Relaxed surfaces of CoNi (Pmma)

Miller indices refer to the conventional cell with roughly a = 4.0 Å, b = 2.5 Å, c = 4.3 Å. A slab's termination, or an adsorbate's site, needn't be the most stable one. Unless it was free, the lattice is the bulk crystal's, which may come from another functional.

A (100) slab (4 Co and 4 Ni atoms, net moment 9.9 μB), relaxed in RPBE:
8
Lattice="2.4923 0 0 0 4.4134 0 0 0 20.1438" pbc="T T F"
Ni 1.246 3.686 7.039
Co 0 1.505 7.061
Co 0 2.921 9.041
Ni 1.246 0.712 9.052
Co 0 1.493 11.103
Ni 1.246 3.702 11.092
Ni 1.246 0.727 13.105
Co 0 2.908 13.083

A (100) slab with O added as an adsorbate (8 Co, 8 Ni and 1 O atoms, net moment 20.2 μB), relaxed in RPBE with the first 8 atoms held:
17
Lattice="-4.9846 0 0 -2.4923 -4.4134 0 0 0 20.1438" pbc="T T F"
Co -4.985 -2.908 5.811
Co -2.492 -2.908 5.811
Ni -3.738 -0.727 5.789
Ni -1.246 -0.727 5.789
Ni -6.231 -3.702 7.802
Ni -3.738 -3.702 7.802
Co -4.985 -1.493 7.791
Co -2.492 -1.493 7.791
Ni -3.738 -0.717 9.818
Ni -1.246 -0.721 9.844
Co -5.003 -2.914 9.859
Co -2.473 -2.914 9.859
Ni -3.738 -3.671 11.805
Ni -6.231 -3.645 11.935
Co -5.043 -1.503 11.891
Co -2.434 -1.503 11.891
O -3.738 -0.793 13.006

A (100) slab with O added as an adsorbate (8 Co, 8 Ni and 1 O atoms, net moment 20.1 μB), relaxed in RPBE with the first 8 atoms held:
17
Lattice="-4.9846 0 0 -2.4923 -4.4134 0 0 0 20.1438" pbc="T T F"
Co -4.985 -2.908 5.811
Co -2.492 -2.908 5.811
Ni -3.738 -0.727 5.789
Ni -1.246 -0.727 5.789
Ni -6.231 -3.702 7.802
Ni -3.738 -3.702 7.802
Co -4.985 -1.493 7.791
Co -2.492 -1.493 7.791
Co -4.987 -2.918 9.834
Co -2.492 -2.918 9.836
Ni -1.247 -0.731 9.837
Ni -3.739 -0.704 9.852
Ni -3.74 -3.693 11.799
Ni -6.232 -3.721 11.912
Co -4.948 -1.5 11.893
Co -2.531 -1.499 11.894
O -1.247 -2.199 13.042
